Relaxed surfaces of Sb3TaO7 (P1)

Miller indices refer to the conventional cell with roughly a = 5.4 Å, b = 8.9 Å, c = 13.6 Å, alpha = 85.9°, beta = 89.7°, gamma = 88.5°. A slab's termination, or an adsorbate's site, needn't be the most stable one. Unless it was free, the lattice is the bulk crystal's, which may come from another functional.

A (10-1) slab (84 O, 36 Sb and 12 Ta atoms), relaxed in r2SCAN+rVV10 with the first 65 atoms held:
132
Lattice="8.875 0 0 0.9546 14.6325 0 0 0 30.8427" pbc="T T F"
Sb 1.153 1.118 11.826
O 1.958 5.603 11.789
O 2.685 12.698 11.999
Sb 0.741 7.31 12.155
Sb 7.733 14.219 12.417
O 2.449 8.407 12.482
O 3.75 3.035 12.667
O 4.627 10.506 12.675
Sb 4.44 12.509 12.797
O 0.96 3.091 12.909
O 8.259 0.914 12.984
O 5.264 1.002 13.019
Sb 5.644 6.05 12.999
O 5.439 8.047 13.18
Sb 2.43 4.363 13.458
O 7.766 9.961 13.641
O 7.414 5.882 13.802
Sb 8.087 2.842 14.017
Sb 9.548 10.885 13.998
O 7.781 13.221 14.087
O 2.509 0.866 14.188
O 1.055 6.718 14.178
Ta 6.11 9.412 14.494
Ta 4.167 1.583 14.554
O 4.787 5.555 14.841
Sb 2.767 7.767 14.789
O 1.482 9.314 15.021
O 5.777 2.774 15.193
O 3.187 11.992 15.154
O 5.852 11.161 15.341
Sb 1.772 14.388 15.283
O 0.182 1.736 15.44
O 3.368 3.178 15.433
O 0.343 4.267 15.354
Sb 8.336 6.136 15.55
O 4.281 9.286 15.492
O 6.854 8.406 15.788
O 8.939 11.442 15.79
O 4.513 0.372 15.967
Sb 7.543 12.846 16.03
Ta 5.079 4.283 16.191
Ta 4.107 11.061 16.368
O 9.016 14.143 16.534
O 6.773 4.979 16.554
Sb 1.265 3.074 16.793
O 2.07 7.559 16.757
O 1.843 0.022 16.966
Sb 0.854 9.266 17.122
Sb 6.891 1.543 17.384
O 2.562 10.363 17.449
O 3.862 4.991 17.635
O 4.739 12.462 17.642
Sb 4.553 14.465 17.764
O 1.072 5.047 17.876
O 8.371 2.87 17.951
O 5.377 2.958 17.986
Sb 5.757 8.006 17.966
O 5.551 10.003 18.147
Sb 2.542 6.319 18.426
O 7.878 11.917 18.608
O 7.526 7.838 18.769
Sb 8.2 4.798 18.984
Sb 9.66 12.841 18.965
O 6.938 0.544 19.055
O 2.621 2.822 19.155
Sb 7.453 12.473 7.602
O 6.012 13.711 8.138
Sb 5.511 4.163 8.267
O 5.478 6.092 8.489
O 8.764 13.542 8.511
O 7.593 7.947 8.738
O 7.287 3.816 8.924
Sb 9.287 8.892 8.978
O 7.465 11.125 9.007
Sb 7.893 0.885 9.124
O 3.279 13.676 9.184
O 1.081 4.525 9.273
Ta 4.937 14.145 9.649
Sb 2.508 5.751 9.751
Ta 6.06 7.412 9.772
O 4.628 3.724 9.988
O 1.269 7.343 9.967
O 6.141 1.032 10.16
O 2.954 10.021 10.244
Sb 1.613 12.47 10.271
O 5.722 9.239 10.381
O 3.622 1.156 10.492
O 8.976 2.248 10.497
Sb 8.424 4.193 10.504
O 4.195 7.312 10.601
O 1.008 14.449 10.56
O 8.792 9.504 10.765
Sb 7.366 10.879 11.001
O 5.343 12.922 10.998
O 6.846 6.546 11.143
Ta 5.066 2.396 11.295
Ta 3.963 9.131 11.377
O 8.865 12.187 11.5
O 6.617 3.176 11.845
O 1.177 8.682 19.203
Ta 4.265 3.536 19.475
Ta 6.25 11.312 19.47
Sb 2.933 9.715 19.781
O 3.226 13.898 19.782
O 4.93 7.673 19.851
O 1.532 11.232 20.073
O 5.617 4.831 20.216
O 0.447 6.209 20.227
Sb 0.86 1.788 20.301
O 5.996 13.085 20.333
O 0.326 3.747 20.386
O 4.348 11.265 20.35
Sb 8.474 8.114 20.543
O 3.183 5.09 20.632
O 7.016 10.263 20.665
O 4.715 2.275 20.828
O 9.104 13.279 20.846
Sb 6.785 0.232 21.038
Ta 4.166 13.113 21.084
Ta 5.231 6.437 21.16
O 8.176 1.478 21.531
O 6.933 6.831 21.603
Sb 1.427 5.135 21.685
O 1.992 2.159 21.899
O 2.408 9.669 21.869
Sb 1.159 11.515 22.031
O 2.79 12.486 22.322
O 4.716 14.527 22.275
O 1.407 7.11 22.407
Sb 3.771 1.811 22.53
O 4.167 7.127 22.613
Sb 2.683 8.227 23.263

A (10-1) slab (84 O, 36 Sb and 12 Ta atoms), relaxed in r2SCAN+rVV10 with the first 59 atoms held:
132
Lattice="8.875 0 0 0.9546 14.6325 0 0 0 30.1816" pbc="T T F"
Sb 1.153 1.118 11.826
O 1.958 5.603 11.789
O 2.685 12.698 11.999
Sb 0.741 7.31 12.155
Sb 7.733 14.219 12.417
O 2.449 8.407 12.482
O 3.75 3.035 12.667
O 4.627 10.506 12.675
Sb 4.44 12.509 12.797
O 0.96 3.091 12.909
O 8.259 0.914 12.984
O 5.264 1.002 13.019
Sb 5.644 6.05 12.999
O 5.439 8.047 13.18
Sb 2.43 4.363 13.458
O 7.766 9.961 13.641
O 7.414 5.882 13.802
Sb 8.087 2.842 14.017
Sb 9.548 10.885 13.998
O 7.781 13.221 14.087
O 2.509 0.866 14.188
O 1.055 6.718 14.178
Ta 6.11 9.412 14.494
Ta 4.167 1.583 14.554
O 4.787 5.555 14.841
Sb 2.767 7.767 14.789
O 1.482 9.314 15.021
O 5.777 2.774 15.193
O 3.187 11.992 15.154
O 5.852 11.161 15.341
Sb 1.772 14.388 15.283
O 0.182 1.736 15.44
O 3.368 3.178 15.433
O 0.343 4.267 15.354
Sb 8.336 6.136 15.55
O 4.281 9.286 15.492
O 6.854 8.406 15.788
O 8.939 11.442 15.79
O 4.513 0.372 15.967
Sb 7.543 12.846 16.03
Ta 5.079 4.283 16.191
Ta 4.107 11.061 16.368
O 9.016 14.143 16.534
O 6.773 4.979 16.554
Sb 1.265 3.074 16.793
O 2.07 7.559 16.757
O 1.843 0.022 16.966
Sb 0.854 9.266 17.122
Sb 6.891 1.543 17.384
O 2.562 10.363 17.449
O 3.862 4.991 17.635
O 4.739 12.462 17.642
Sb 4.553 14.465 17.764
O 1.072 5.047 17.876
O 8.371 2.87 17.951
O 5.377 2.958 17.986
Sb 5.757 8.006 17.966
O 5.551 10.003 18.147
Sb 2.542 6.319 18.426
Sb 7.562 12.433 7.514
O 0.885 1.342 7.97
O 9.076 13.496 8.063
Sb 5.67 4.191 8.194
O 6.165 13.657 8.244
Sb 2.324 2.539 8.436
O 5.453 6.115 8.44
O 7.659 7.939 8.692
Sb 8.128 0.744 8.897
O 7.458 3.981 8.873
Sb 9.356 8.91 8.965
O 7.671 11.129 8.959
O 3.414 13.527 9.188
O 1.438 3.992 9.466
Ta 5.024 14.229 9.623
Ta 6.146 7.403 9.714
O 3.111 1.437 9.938
O 4.654 3.733 9.852
Sb 2.747 5.91 9.878
O 1.297 7.294 9.914
Sb 1.758 12.433 10.215
O 5.535 0.929 10.309
O 2.993 9.971 10.263
O 5.696 9.144 10.37
O 1.132 14.383 10.422
O 8.853 2.147 10.549
Sb 8.462 4.083 10.57
O 4.172 7.221 10.615
O 8.825 9.464 10.753
Sb 7.47 10.918 10.975
O 6.889 6.493 11.065
O 5.378 13.096 11.051
Ta 5.028 2.452 11.28
Ta 3.984 9.117 11.439
O 8.907 12.193 11.419
O 6.614 3.238 11.633
O 7.836 12.025 18.479
O 2.741 2.431 18.8
O 7.529 7.741 18.765
Sb 9.64 12.896 18.95
O 6.988 0.629 19.138
Sb 8.297 4.789 19.141
O 1.014 8.834 19.232
Ta 4.153 3.419 19.406
Ta 6.278 11.321 19.428
O 3.266 13.829 19.695
O 5.002 7.76 19.83
Sb 2.851 9.712 20.013
O 2.859 4.756 20.121
O 5.493 4.844 20.141
O 1.52 11.354 20.058
O 0.636 6.305 20.314
O 4.425 11.202 20.384
O 6.028 13.043 20.359
Sb 0.844 1.777 20.536
O 0.368 3.722 20.494
Sb 8.413 8.235 20.497
O 7.235 10.222 20.471
O 9.045 13.371 20.785
O 4.635 2.299 20.855
Sb 6.772 0.229 21.085
Ta 5.108 6.392 21.112
Ta 4.154 13.076 21.063
O 8.166 1.461 21.702
Sb 1.753 5.255 21.699
O 2.088 9.694 21.848
O 2.052 2.353 22.035
O 6.599 6.772 21.999
O 3.448 6.387 22.072
Sb 1.165 11.437 22.089
O 4.625 14.556 22.197
O 2.817 12.449 22.287
Sb 3.823 1.803 22.597

A (011) slab (56 O, 24 Sb and 8 Ta atoms), relaxed in r2SCAN+rVV10 with the first 37 atoms held:
88
Lattice="5.3396 0 0 0.1455 15.8071 0 0 0 29.0907" pbc="T T F"
Sb 1.632 3.916 11.694
Ta 1.669 7.373 11.672
Sb 1.464 0.287 11.878
Sb 1.858 11.767 11.886
O 0.524 2.168 12.204
O 0.437 5.415 12.373
O 1.151 13.533 12.483
O 5.391 7.929 12.658
O 0.194 10.993 12.66
O 5.025 15.733 12.869
Sb 4.632 13.744 13.111
Sb 4.124 1.753 13.301
Ta 4.2 6.162 13.383
Sb 4.345 9.654 13.424
O 2.734 7.426 13.484
O 2.834 11.625 13.658
O 2.206 0.372 13.794
O 3.404 4.577 13.998
O 4.828 6.573 15.092
O 0.027 1.514 15.171
O 5.389 9.51 15.202
Sb 1.89 4.051 15.342
Sb 1.794 11.874 15.43
O 0.826 14.483 15.558
Ta 1.488 0.264 15.67
Sb 1.713 8.186 15.744
O 2.652 10.004 15.774
O 2.786 2.393 16.059
O 3.479 12.695 16.096
O 2.613 5.33 16.624
O 3.345 15.653 16.609
O 0.033 3.62 16.915
Ta 4.523 2.036 17.006
O 3.503 8.021 17.11
Sb 4.424 9.89 17.056
Sb 4.351 6.128 17.182
Sb 4.189 13.983 17.357
O 5.094 1.335 7.642
O 0.049 5.053 7.614
O 5.382 12.452 7.596
Sb 1.198 15.684 7.632
Sb 1.608 3.81 7.91
Sb 1.689 7.477 7.976
O 2.624 5.566 8.103
O 1.149 9.791 8.158
Ta 1.48 11.576 8.424
O 2.666 13.277 8.392
O 3.484 8.117 8.524
O 2.303 0.773 8.877
O 5.294 14.73 8.962
O 3.483 3.348 9.127
O 3.359 11.083 9.207
Sb 4.345 5.21 9.257
Ta 4.354 13.125 9.251
Sb 4.101 1.443 9.464
O 0.855 3.861 9.838
O 1.052 7.171 9.861
Sb 4.128 9.365 9.863
O 0.512 11.894 9.994
O 3.978 13.505 11.125
O 2.567 8.957 11.164
O 3.02 1.611 11.534
O 3.014 6.018 11.55
O 0.577 0.744 17.422
O 0.792 8.519 17.57
O 1.142 11.449 17.864
O 2.524 13.727 18.501
O 3.957 2.201 18.854
O 3.325 5.99 19.124
Ta 2.025 12.089 19.339
Sb 1.595 8.203 19.42
Sb 1.633 4.59 19.463
O 3.104 10.509 19.491
Sb 1.592 0.142 19.701
O 0.677 6.424 19.711
O 5.418 9.2 20.125
O 5.307 15.041 20.062
O 0.942 1.822 20.574
O 5.168 4.224 20.629
O 3.645 12.631 20.639
Sb 4.42 2.346 20.774
Ta 4.57 10.79 20.827
O 0.812 11.974 20.764
Sb 4.132 5.916 20.955
O 2.586 4.636 21.178
O 2.658 15.221 21.356
Sb 4.323 14.263 21.6
O 4.107 10.362 22.433

A (110) slab (84 O, 36 Sb and 12 Ta atoms), relaxed in r2SCAN+rVV10 with the first 60 atoms held:
132
Lattice="10.2609 0 0 0.7073 13.6225 0 0 0 29.7737" pbc="T T F"
O 8.903 0.503 12.036
O 5.143 12.913 11.967
Sb 7.176 13.529 12.01
Sb 1.217 4.07 12.065
O 0.603 11.325 12.272
Sb 7.827 5.027 12.496
O 6.322 6.381 12.451
O 9.917 8.353 12.529
O 0.573 5.883 12.666
Sb 2.757 9.31 12.794
O 4.333 8.096 12.932
O 0.893 0.247 12.981
O 9.948 2.964 12.965
Sb 9.316 10.192 13.094
Sb 3.422 0.751 13.253
O 5.403 1.391 13.339
O 2.371 3.671 13.585
O 6.318 4.151 13.662
Ta 9.787 1.315 13.848
Sb 4.777 5.611 13.804
O 7.203 8.883 14.198
Sb 5.476 11.069 14.24
O 8.49 6.243 14.278
O 3.524 10.385 14.332
Ta 10.51 6.733 14.459
O 7.238 12.514 14.549
O 7.914 1.469 14.579
O 4.479 12.866 14.594
O 1.973 7.568 14.787
Sb 6.15 2.427 14.904
Sb 1.725 11.987 14.981
O 10.132 13.087 15.077
O 0.664 1.876 15.217
O 3.468 1.656 15.321
O 5.868 6.561 15.265
O 4.179 4.374 15.432
Ta 7.579 7.612 15.393
Sb 2.265 3.332 15.546
O 9.547 8.086 15.5
O 0.451 5.36 15.606
Ta 8.341 13.093 15.909
O 1.147 10.482 16.072
O 5.486 10.766 16.206
Sb 3.145 8.346 16.261
Sb 3.787 0.062 16.625
O 2.462 13.068 16.582
O 6.221 0.658 16.651
Sb 8.796 4.225 16.68
O 8.183 11.481 16.886
Sb 5.145 5.182 17.111
O 3.64 6.536 17.065
O 7.235 8.508 17.143
O 8.153 6.039 17.281
Sb 10.336 9.466 17.409
O 1.651 8.251 17.547
O 8.472 0.402 17.596
O 7.266 3.119 17.58
Sb 6.634 10.347 17.709
Sb 0.74 0.906 17.868
O 2.721 1.546 17.953
Sb 3.48 3.717 7.733
O 9.006 6.383 7.828
Sb 10.499 5.167 7.939
O 3.284 5.604 8.318
O 3.331 0.726 8.414
Sb 6.097 0.839 8.738
O 7.882 1.595 8.671
O 1.92 3.109 8.754
O 4.907 3.311 9.025
O 9.108 4.111 8.972
Sb 7.596 5.633 9.091
O 0.93 6.097 9.56
Sb 8.16 10.965 9.634
Ta 2.17 1.293 9.65
O 0.16 1.279 9.848
O 9.73 8.894 9.781
O 9.851 12.257 9.947
O 7.203 12.848 9.919
Ta 3.016 6.499 10.002
O 6.141 10.423 10.031
Sb 8.828 2.391 10.187
O 4.684 7.361 10.207
Sb 4.624 11.623 10.278
O 2.49 13.146 10.53
O 5.965 1.514 10.679
O 6.901 4.286 10.68
O 8.591 6.429 10.651
Ta 10.242 7.554 10.776
O 1.953 7.898 10.83
O 3.212 2.031 10.996
Sb 5.015 3.314 11.013
O 3.11 5.187 11.228
Ta 0.694 12.944 11.246
O 3.899 10.257 11.476
Sb 5.814 8.253 11.61
O 8.181 10.672 11.617
O 9.932 3.79 18.215
O 3.67 4.328 18.326
Ta 7.13 1.469 18.467
Sb 2.149 5.755 18.601
O 4.494 9.127 18.687
Sb 2.802 11.115 18.816
O 4.744 12.246 18.844
O 5.894 6.552 18.948
Ta 7.872 6.838 19.043
O 5.31 1.281 19.169
O 0.882 10.246 19.223
O 1.949 12.969 19.231
O 9.493 7.898 19.34
Sb 3.155 2.758 19.616
Sb 9.294 12.09 19.658
O 8.284 2.073 19.828
O 1.731 4.159 19.897
O 3.28 6.762 19.935
Ta 4.812 7.869 19.919
O 7.623 13.152 19.886
O 0.849 1.71 20.024
O 8.285 5.415 19.996
Sb 9.749 3.449 20.178
Ta 5.61 13.174 20.153
O 6.893 8.25 20.331
Sb 10.484 8.819 20.795
O 8.944 10.338 20.822
O 2.938 11.105 20.812
O 3.533 0.314 21.084
O 10.211 12.933 21.146
Sb 1.099 0.015 21.17
O 5.824 11.552 21.321
O 4.608 8.859 21.571
Sb 7.575 9.29 21.903
O 9.102 8.142 22.129
Sb 4.274 10.704 22.177

A (100) slab (56 O, 24 Sb and 8 Ta atoms), relaxed in r2SCAN+rVV10 with the first 36 atoms held:
88
Lattice="8.875 0 0 0.8424 13.6148 0 0 0 27.7457" pbc="T T F"
O 0.96 1.064 11.625
O 3.075 8.523 11.624
O 8.827 7.78 12.017
O 3.351 12.141 12.004
Ta 3.995 7.213 12.415
Sb 0.741 5.267 12.463
Sb 8.087 0.429 12.566
Sb 2.43 2.048 12.601
Sb 1.66 10.707 12.619
Ta 5.01 12.674 12.607
Sb 5.644 3.786 12.788
Sb 7.43 8.999 12.751
O 2.449 6.169 13.167
O 7.414 3.337 13.475
O 5.355 11.032 13.48
O 1.024 12.494 13.488
O 6.62 13.551 13.636
O 5.439 5.58 13.686
O 8.904 10.023 13.694
O 3.368 0.224 14.007
O 1.055 3.979 14.13
O 4.627 8.053 14.112
O 0.343 1.267 14.331
O 4.787 2.653 14.323
O 2.685 10.341 14.283
O 7.766 7.194 14.813
Sb 4.44 9.874 14.957
Ta 5.079 0.977 15.116
Sb 2.767 4.732 15.082
Sb 8.336 2.936 15.195
Sb 7.733 11.605 15.227
Sb 2.107 13.246 15.235
Ta 6.11 6.371 15.408
Sb 0.673 7.923 15.483
O 6.773 1.492 15.707
O 1.482 6.088 15.863
Sb 5.49 3.712 7.61
O 7.291 3.101 7.899
O 1.151 3.897 8.556
O 5.593 5.364 8.644
O 6.614 13.523 8.752
O 0.333 1.216 8.89
O 4.653 2.622 9.066
Sb 8.505 3.013 9.444
O 7.63 7.132 9.547
Sb 2.562 4.761 9.61
Sb 7.537 11.685 9.851
Sb 1.997 13.468 9.938
Ta 5.219 1.073 10.03
Sb 9.321 7.924 10.12
Ta 6.117 6.2 10.304
O 1.315 6.124 10.437
O 9.139 12.715 10.726
O 6.705 1.652 10.851
O 4.238 5.818 11.01
O 7.709 10.137 11.098
O 6.267 12.644 11.088
O 6.9 4.914 11.288
O 3.69 0.976 11.359
O 2.019 3.803 11.384
O 5.777 7.671 11.548
O 6.886 4.955 16.13
O 4.232 5.996 16.196
O 9.168 12.714 16.226
O 6.318 12.808 16.398
O 3.733 1.14 16.618
O 3.08 8.638 16.551
O 7.887 10.163 16.595
O 2.149 3.88 16.891
O 5.856 7.727 16.851
O 3.512 11.943 16.954
O 1.017 1.009 17.232
O 8.967 7.671 17.372
Ta 4.009 7.455 17.53
Sb 1.108 5.434 17.78
Ta 4.943 12.608 17.771
Sb 8.139 0.241 17.904
Sb 2.629 1.903 18.084
Sb 7.624 8.967 18.196
O 2.687 6.341 18.428
Sb 1.603 10.713 18.409
O 5.525 11.172 18.846
O 3.465 0.249 19.003
O 0.916 12.506 18.981
O 4.474 8.436 19.127
O 8.991 9.814 19.323
O 2.85 10.691 19.942
Sb 4.625 10.021 20.236
